Relaxed structures from a DFT study of HN(CH3)2 adsorbed on Mo/N-terminated β-Mo2N(001)

They can include metastable forms and reference structures, such as a clean host or a free molecule. Learned potentials proposed many of the starting structures, and made any amorphous part.

A slab (C2H7Mo72N37), relaxed in rev-vdW-DF2 with the first 72 atoms held:
118
Lattice="12.0037 0 0 -3.0009 9.0027 0 0 0 27.5" pbc="T T F"
Mo 1.511 1.5 6
Mo 7.512 1.5 6
Mo -1.49 4.501 6
Mo 4.511 4.501 6
Mo 1.51 7.502 6
Mo 7.512 7.502 6
N 0.01 0 6.094
N 6.012 0 6.094
N 3.011 3.001 6.094
N 9.013 3.001 6.094
N 0.01 6.002 6.094
N 6.012 6.002 6.094
Mo 4.511 1.5 6.189
Mo 10.513 1.5 6.189
Mo 1.511 4.501 6.189
Mo 7.512 4.501 6.189
Mo -1.49 7.502 6.189
Mo 4.511 7.502 6.189
Mo 3.011 0 7.997
Mo 9.013 0 7.997
Mo 0.01 3.001 7.997
Mo 6.012 3.001 7.997
Mo 3.011 6.002 7.997
Mo 9.013 6.002 7.997
N 1.511 1.5 8.091
N 7.512 1.5 8.091
N -1.49 4.501 8.091
N 4.511 4.501 8.091
N 1.51 7.502 8.091
N 7.512 7.502 8.091
Mo 0.01 0 8.185
Mo 6.012 0 8.185
Mo 3.011 3.001 8.185
Mo 9.013 3.001 8.185
Mo 0.01 6.002 8.185
Mo 6.012 6.002 8.185
Mo 4.511 1.5 9.993
Mo 10.513 1.5 9.993
Mo 1.511 4.501 9.993
Mo 7.512 4.501 9.993
Mo -1.49 7.502 9.993
Mo 4.511 7.502 9.993
N 3.011 0 10.088
N 9.013 0 10.088
N 0.01 3.001 10.088
N 6.012 3.001 10.088
N 3.011 6.002 10.088
N 9.013 6.002 10.088
Mo 1.511 1.5 10.182
Mo 7.512 1.5 10.182
Mo -1.49 4.501 10.182
Mo 4.511 4.501 10.182
Mo 1.51 7.502 10.182
Mo 7.512 7.502 10.182
Mo 0.01 0 11.99
Mo 6.012 0 11.99
Mo 3.011 3.001 11.99
Mo 9.013 3.001 11.99
Mo 0.01 6.002 11.99
Mo 6.012 6.002 11.99
N 4.511 1.5 12.084
N 10.513 1.5 12.084
N 1.511 4.501 12.084
N 7.512 4.501 12.084
N -1.49 7.502 12.084
N 4.511 7.502 12.084
Mo 3.011 0 12.178
Mo 9.013 0 12.178
Mo 0.01 3.001 12.178
Mo 6.012 3.001 12.178
Mo 3.011 6.002 12.178
Mo 9.013 6.002 12.178
N 3.012 3 14.022
N 0.011 0.001 14.062
N 6.007 0.001 14.063
N 9.011 3.001 14.06
N 0.013 5.999 14.065
N 6.011 6.002 14.062
Mo 1.526 1.515 14.151
Mo 7.508 1.5 14.16
Mo -1.491 4.507 14.156
Mo 4.495 4.487 14.151
Mo 1.508 7.502 14.166
Mo 7.512 7.505 14.167
Mo 4.506 1.512 14.28
Mo 10.515 1.502 14.26
Mo 1.52 4.49 14.279
Mo 7.508 4.498 14.261
Mo -1.489 7.505 14.264
Mo 4.511 7.501 14.263
Mo 9.009 0.004 15.981
Mo -0.018 2.99 15.975
Mo 6.029 3.011 15.98
Mo 3.018 6.02 15.976
Mo 9.014 5.998 15.981
Mo -0.002 8.981 15.972
Mo 6.019 0.004 16.058
Mo 3.013 3.004 16.122
Mo 9.014 3.001 16.058
Mo 0.012 5.993 16.063
Mo 6.031 6.021 16.059
Mo 8.997 8.987 16.061
N 1.498 1.497 16.28
N 7.516 1.502 16.327
N -1.496 4.504 16.321
N 4.526 4.513 16.279
N 1.511 7.506 16.332
N 7.512 7.505 16.339
N 2.854 3.006 18.417
H 1.836 3.146 18.488
H 2.579 0.916 18.628
H 3.144 5.082 18.711
H 4.246 1.502 18.918
H 4.592 4.074 18.973
C 3.181 1.722 19.075
C 3.505 4.128 19.124
H 2.967 1.765 20.158
H 3.283 4.093 20.204

A slab (C2H7Mo72N37), relaxed in rev-vdW-DF2 with the first 72 atoms held:
118
Lattice="12.0037 0 0 -3.0009 9.0027 0 0 0 27.5" pbc="T T F"
Mo 1.511 1.5 6
Mo 7.512 1.5 6
Mo -1.49 4.501 6
Mo 4.511 4.501 6
Mo 1.51 7.502 6
Mo 7.512 7.502 6
N 0.01 0 6.094
N 6.012 0 6.094
N 3.011 3.001 6.094
N 9.013 3.001 6.094
N 0.01 6.002 6.094
N 6.012 6.002 6.094
Mo 4.511 1.5 6.189
Mo 10.513 1.5 6.189
Mo 1.511 4.501 6.189
Mo 7.512 4.501 6.189
Mo -1.49 7.502 6.189
Mo 4.511 7.502 6.189
Mo 3.011 0 7.997
Mo 9.013 0 7.997
Mo 0.01 3.001 7.997
Mo 6.012 3.001 7.997
Mo 3.011 6.002 7.997
Mo 9.013 6.002 7.997
N 1.511 1.5 8.091
N 7.512 1.5 8.091
N -1.49 4.501 8.091
N 4.511 4.501 8.091
N 1.51 7.502 8.091
N 7.512 7.502 8.091
Mo 0.01 0 8.185
Mo 6.012 0 8.185
Mo 3.011 3.001 8.185
Mo 9.013 3.001 8.185
Mo 0.01 6.002 8.185
Mo 6.012 6.002 8.185
Mo 4.511 1.5 9.993
Mo 10.513 1.5 9.993
Mo 1.511 4.501 9.993
Mo 7.512 4.501 9.993
Mo -1.49 7.502 9.993
Mo 4.511 7.502 9.993
N 3.011 0 10.088
N 9.013 0 10.088
N 0.01 3.001 10.088
N 6.012 3.001 10.088
N 3.011 6.002 10.088
N 9.013 6.002 10.088
Mo 1.511 1.5 10.182
Mo 7.512 1.5 10.182
Mo -1.49 4.501 10.182
Mo 4.511 4.501 10.182
Mo 1.51 7.502 10.182
Mo 7.512 7.502 10.182
Mo 0.01 0 11.99
Mo 6.012 0 11.99
Mo 3.011 3.001 11.99
Mo 9.013 3.001 11.99
Mo 0.01 6.002 11.99
Mo 6.012 6.002 11.99
N 4.511 1.5 12.084
N 10.513 1.5 12.084
N 1.511 4.501 12.084
N 7.512 4.501 12.084
N -1.49 7.502 12.084
N 4.511 7.502 12.084
Mo 3.011 0 12.178
Mo 9.013 0 12.178
Mo 0.01 3.001 12.178
Mo 6.012 3.001 12.178
Mo 3.011 6.002 12.178
Mo 9.013 6.002 12.178
N 9.012 3.001 14.022
N 0.006 0.002 14.064
N 6.012 0.001 14.062
Mo 7.526 1.515 14.149
N 3.01 3 14.063
N 0.01 6.001 14.062
N 6.014 5.997 14.06
Mo 1.506 1.498 14.164
Mo 4.514 4.502 14.164
Mo 10.498 4.486 14.154
Mo 1.513 7.503 14.166
Mo 7.516 7.499 14.153
Mo 4.515 1.503 14.262
Mo 10.504 1.511 14.279
Mo 1.507 4.499 14.262
Mo 7.523 4.494 14.28
Mo -1.494 7.498 14.264
Mo 4.512 7.504 14.262
Mo 3.008 0.004 15.98
Mo 0.028 3.011 15.977
Mo 5.99 2.985 15.972
Mo 3.013 5.995 15.981
Mo 9.02 6.02 15.98
Mo 6.003 8.975 15.974
Mo 0.007 0.005 16.062
Mo 3.012 3.002 16.061
Mo 9.017 3.003 16.122
Mo 0.025 6.022 16.059
Mo 6.011 6.006 16.056
Mo 2.997 8.984 16.062
N 1.513 1.5 16.328
N 7.509 1.488 16.279
N -1.48 4.516 16.283
N 4.514 4.503 16.329
N 1.512 7.502 16.337
N 7.515 7.501 16.322
N 9.019 2.831 18.413
H 9.107 1.807 18.479
H 6.918 2.658 18.629
H -0.896 3.02 18.704
H 7.585 4.292 18.922
H 10.168 4.511 18.975
C 7.754 3.217 19.077
C 10.172 3.423 19.122
H 7.79 2.998 20.159
H 10.129 3.198 20.201

A slab (C2H7Mo72N37), relaxed in rev-vdW-DF2 with the first 72 atoms held:
118
Lattice="12.0037 0 0 -3.0009 9.0027 0 0 0 27.5" pbc="T T F"
Mo 1.511 1.5 6
Mo 7.512 1.5 6
Mo -1.49 4.501 6
Mo 4.511 4.501 6
Mo 1.51 7.502 6
Mo 7.512 7.502 6
N 0.01 0 6.094
N 6.012 0 6.094
N 3.011 3.001 6.094
N 9.013 3.001 6.094
N 0.01 6.002 6.094
N 6.012 6.002 6.094
Mo 4.511 1.5 6.189
Mo 10.513 1.5 6.189
Mo 1.511 4.501 6.189
Mo 7.512 4.501 6.189
Mo -1.49 7.502 6.189
Mo 4.511 7.502 6.189
Mo 3.011 0 7.997
Mo 9.013 0 7.997
Mo 0.01 3.001 7.997
Mo 6.012 3.001 7.997
Mo 3.011 6.002 7.997
Mo 9.013 6.002 7.997
N 1.511 1.5 8.091
N 7.512 1.5 8.091
N -1.49 4.501 8.091
N 4.511 4.501 8.091
N 1.51 7.502 8.091
N 7.512 7.502 8.091
Mo 0.01 0 8.185
Mo 6.012 0 8.185
Mo 3.011 3.001 8.185
Mo 9.013 3.001 8.185
Mo 0.01 6.002 8.185
Mo 6.012 6.002 8.185
Mo 4.511 1.5 9.993
Mo 10.513 1.5 9.993
Mo 1.511 4.501 9.993
Mo 7.512 4.501 9.993
Mo -1.49 7.502 9.993
Mo 4.511 7.502 9.993
N 3.011 0 10.088
N 9.013 0 10.088
N 0.01 3.001 10.088
N 6.012 3.001 10.088
N 3.011 6.002 10.088
N 9.013 6.002 10.088
Mo 1.511 1.5 10.182
Mo 7.512 1.5 10.182
Mo -1.49 4.501 10.182
Mo 4.511 4.501 10.182
Mo 1.51 7.502 10.182
Mo 7.512 7.502 10.182
Mo 0.01 0 11.99
Mo 6.012 0 11.99
Mo 3.011 3.001 11.99
Mo 9.013 3.001 11.99
Mo 0.01 6.002 11.99
Mo 6.012 6.002 11.99
N 4.511 1.5 12.084
N 10.513 1.5 12.084
N 1.511 4.501 12.084
N 7.512 4.501 12.084
N -1.49 7.502 12.084
N 4.511 7.502 12.084
Mo 3.011 0 12.178
Mo 9.013 0 12.178
Mo 0.01 3.001 12.178
Mo 6.012 3.001 12.178
Mo 3.011 6.002 12.178
Mo 9.013 6.002 12.178
N -2.99 9.001 14.022
N 6.01 -0.001 14.06
N 3.01 3.001 14.062
N 9.016 2.998 14.065
N 0.006 6.003 14.063
N 6.012 6.002 14.062
Mo 1.494 1.486 14.152
Mo 7.512 1.506 14.156
Mo -1.492 4.501 14.166
Mo 4.511 4.504 14.167
Mo 1.507 7.502 14.16
Mo 7.528 7.517 14.151
Mo 4.507 1.497 14.261
Mo 10.522 1.489 14.279
Mo 1.51 4.5 14.264
Mo 7.514 4.504 14.264
Mo -1.496 7.514 14.28
Mo 4.513 7.504 14.26
Mo 3.028 0.01 15.98
Mo 0.018 3.02 15.976
Mo 6.013 2.997 15.981
Mo 3.007 6.006 15.981
Mo 9.001 5.98 15.972
Mo 5.984 8.992 15.976
Mo 0.012 0.003 16.122
Mo 6.013 0 16.058
Mo 3.03 3.019 16.059
Mo 9.015 2.993 16.063
Mo 0.018 6.006 16.058
Mo 5.996 5.986 16.061
N 1.524 1.512 16.28
N 7.507 1.503 16.321
N -1.489 4.505 16.332
N 4.511 4.503 16.339
N 1.514 7.504 16.327
N 7.499 7.499 16.281
N 11.853 0.002 18.416
H 10.831 0.11 18.484
H 8.643 6.907 18.63
H 0.075 2.086 18.706
H -1.714 7.546 18.921
H 1.552 1.123 18.972
C 0.464 1.145 19.123
C 9.218 7.732 19.077
H 0.241 1.105 20.203
H 9.001 7.771 20.16

A slab (C2H7Mo72N37), relaxed in rev-vdW-DF2 with the first 72 atoms held:
118
Lattice="12.0037 0 0 -3.0009 9.0027 0 0 0 27.5" pbc="T T F"
Mo 1.511 1.5 6
Mo 7.512 1.5 6
Mo -1.49 4.501 6
Mo 4.511 4.501 6
Mo 1.51 7.502 6
Mo 7.512 7.502 6
N 0.01 0 6.094
N 6.012 0 6.094
N 3.011 3.001 6.094
N 9.013 3.001 6.094
N 0.01 6.002 6.094
N 6.012 6.002 6.094
Mo 4.511 1.5 6.189
Mo 10.513 1.5 6.189
Mo 1.511 4.501 6.189
Mo 7.512 4.501 6.189
Mo -1.49 7.502 6.189
Mo 4.511 7.502 6.189
Mo 3.011 0 7.997
Mo 9.013 0 7.997
Mo 0.01 3.001 7.997
Mo 6.012 3.001 7.997
Mo 3.011 6.002 7.997
Mo 9.013 6.002 7.997
N 1.511 1.5 8.091
N 7.512 1.5 8.091
N -1.49 4.501 8.091
N 4.511 4.501 8.091
N 1.51 7.502 8.091
N 7.512 7.502 8.091
Mo 0.01 0 8.185
Mo 6.012 0 8.185
Mo 3.011 3.001 8.185
Mo 9.013 3.001 8.185
Mo 0.01 6.002 8.185
Mo 6.012 6.002 8.185
Mo 4.511 1.5 9.993
Mo 10.513 1.5 9.993
Mo 1.511 4.501 9.993
Mo 7.512 4.501 9.993
Mo -1.49 7.502 9.993
Mo 4.511 7.502 9.993
N 3.011 0 10.088
N 9.013 0 10.088
N 0.01 3.001 10.088
N 6.012 3.001 10.088
N 3.011 6.002 10.088
N 9.013 6.002 10.088
Mo 1.511 1.5 10.182
Mo 7.512 1.5 10.182
Mo -1.49 4.501 10.182
Mo 4.511 4.501 10.182
Mo 1.51 7.502 10.182
Mo 7.512 7.502 10.182
Mo 0.01 0 11.99
Mo 6.012 0 11.99
Mo 3.011 3.001 11.99
Mo 9.013 3.001 11.99
Mo 0.01 6.002 11.99
Mo 6.012 6.002 11.99
N 4.511 1.5 12.084
N 10.513 1.5 12.084
N 1.511 4.501 12.084
N 7.512 4.501 12.084
N -1.49 7.502 12.084
N 4.511 7.502 12.084
Mo 3.011 0 12.178
Mo 9.013 0 12.178
Mo 0.01 3.001 12.178
Mo 6.012 3.001 12.178
Mo 3.011 6.002 12.178
Mo 9.013 6.002 12.178
N 6.012 6.001 14.022
N 3.011 3.001 14.062
N 9.011 3.005 14.06
N 0.011 6.002 14.063
N -2.991 9.001 14.062
N 3.014 9 14.064
Mo 1.508 1.5 14.166
Mo 7.509 1.503 14.153
Mo -1.494 4.501 14.164
Mo 4.526 4.516 14.153
Mo 1.514 7.504 14.164
Mo 7.498 7.487 14.151
Mo 4.515 1.504 14.264
Mo 10.513 1.498 14.262
Mo 1.514 4.504 14.262
Mo 7.502 4.508 14.28
Mo -1.494 7.499 14.262
Mo 4.521 7.491 14.279
Mo 9.021 0.026 15.975
Mo 0.008 3.007 15.981
Mo 6.004 2.982 15.98
Mo 2.993 5.991 15.977
Mo 9.034 6.017 15.973
Mo 0.012 8.999 15.98
Mo 0.024 0.018 16.062
Mo 2.995 2.98 16.059
Mo 9.014 2.997 16.056
Mo 0.01 6 16.061
Mo 6.009 5.999 16.122
Mo 3.014 8.997 16.062
N 1.509 1.501 16.337
N 7.51 1.502 16.322
N -1.493 4.5 16.329
N 4.501 4.487 16.281
N 1.509 7.502 16.328
N 7.516 7.515 16.281
N 6.013 6.16 18.416
H 5.904 7.182 18.485
H 8.111 6.372 18.629
H 3.93 5.933 18.709
H 7.474 4.724 18.917
H 4.894 4.456 18.972
C 4.872 5.543 19.124
C 7.286 5.795 19.076
H 4.913 5.765 20.204
H 7.249 6.01 20.159

A slab (C2H7Mo72N37), relaxed in rev-vdW-DF2 with the first 72 atoms held:
118
Lattice="12.0037 0 0 -3.0009 9.0027 0 0 0 27.5" pbc="T T F"
Mo 1.511 1.5 6
Mo 7.512 1.5 6
Mo -1.49 4.501 6
Mo 4.511 4.501 6
Mo 1.51 7.502 6
Mo 7.512 7.502 6
N 0.01 0 6.094
N 6.012 0 6.094
N 3.011 3.001 6.094
N 9.013 3.001 6.094
N 0.01 6.002 6.094
N 6.012 6.002 6.094
Mo 4.511 1.5 6.189
Mo 10.513 1.5 6.189
Mo 1.511 4.501 6.189
Mo 7.512 4.501 6.189
Mo -1.49 7.502 6.189
Mo 4.511 7.502 6.189
Mo 3.011 0 7.997
Mo 9.013 0 7.997
Mo 0.01 3.001 7.997
Mo 6.012 3.001 7.997
Mo 3.011 6.002 7.997
Mo 9.013 6.002 7.997
N 1.511 1.5 8.091
N 7.512 1.5 8.091
N -1.49 4.501 8.091
N 4.511 4.501 8.091
N 1.51 7.502 8.091
N 7.512 7.502 8.091
Mo 0.01 0 8.185
Mo 6.012 0 8.185
Mo 3.011 3.001 8.185
Mo 9.013 3.001 8.185
Mo 0.01 6.002 8.185
Mo 6.012 6.002 8.185
Mo 4.511 1.5 9.993
Mo 10.513 1.5 9.993
Mo 1.511 4.501 9.993
Mo 7.512 4.501 9.993
Mo -1.49 7.502 9.993
Mo 4.511 7.502 9.993
N 3.011 0 10.088
N 9.013 0 10.088
N 0.01 3.001 10.088
N 6.012 3.001 10.088
N 3.011 6.002 10.088
N 9.013 6.002 10.088
Mo 1.511 1.5 10.182
Mo 7.512 1.5 10.182
Mo -1.49 4.501 10.182
Mo 4.511 4.501 10.182
Mo 1.51 7.502 10.182
Mo 7.512 7.502 10.182
Mo 0.01 0 11.99
Mo 6.012 0 11.99
Mo 3.011 3.001 11.99
Mo 9.013 3.001 11.99
Mo 0.01 6.002 11.99
Mo 6.012 6.002 11.99
N 4.511 1.5 12.084
N 10.513 1.5 12.084
N 1.511 4.501 12.084
N 7.512 4.501 12.084
N -1.49 7.502 12.084
N 4.511 7.502 12.084
Mo 3.011 0 12.178
Mo 9.013 0 12.178
Mo 0.01 3.001 12.178
Mo 6.012 3.001 12.178
Mo 3.011 6.002 12.178
Mo 9.013 6.002 12.178
N 0.009 0.001 14.022
N 6.011 0 14.063
N 3.011 3.001 14.062
N 9.014 2.997 14.06
N 0.006 6.005 14.064
N 6.012 6.004 14.062
Mo 1.496 1.486 14.152
Mo 7.515 1.501 14.164
Mo -1.488 4.499 14.153
Mo 4.513 4.502 14.166
Mo 1.506 7.501 14.164
Mo 7.527 7.518 14.151
Mo 4.508 1.498 14.261
Mo 10.524 1.494 14.279
Mo 1.507 4.498 14.264
Mo 7.513 4.504 14.262
Mo -1.499 7.514 14.28
Mo 4.515 7.505 14.262
Mo 3.029 0.011 15.978
Mo 0.018 3.02 15.979
Mo 6.014 2.994 15.981
Mo 3.009 6.006 15.98
Mo 9.004 5.976 15.975
Mo 5.991 8.988 15.973
Mo 0.013 0.003 16.121
Mo 6.012 0.002 16.061
Mo 3.026 3.022 16.059
Mo 9.011 3.005 16.056
Mo 0.007 6.006 16.062
Mo 5.998 5.984 16.062
N 1.521 1.515 16.282
N 7.515 1.502 16.33
N -1.488 4.5 16.322
N 4.513 4.501 16.337
N 1.512 7.502 16.328
N 7.509 7.49 16.282
N 9.012 8.844 18.414
H 9.081 7.819 18.483
H 6.91 8.708 18.64
H -0.899 8.992 18.695
H 10.606 1.333 18.91
H 1.195 1.501 18.966
C 10.757 0.257 19.077
C 1.177 0.413 19.116
H 10.793 0.051 20.162
H 1.133 0.19 20.196
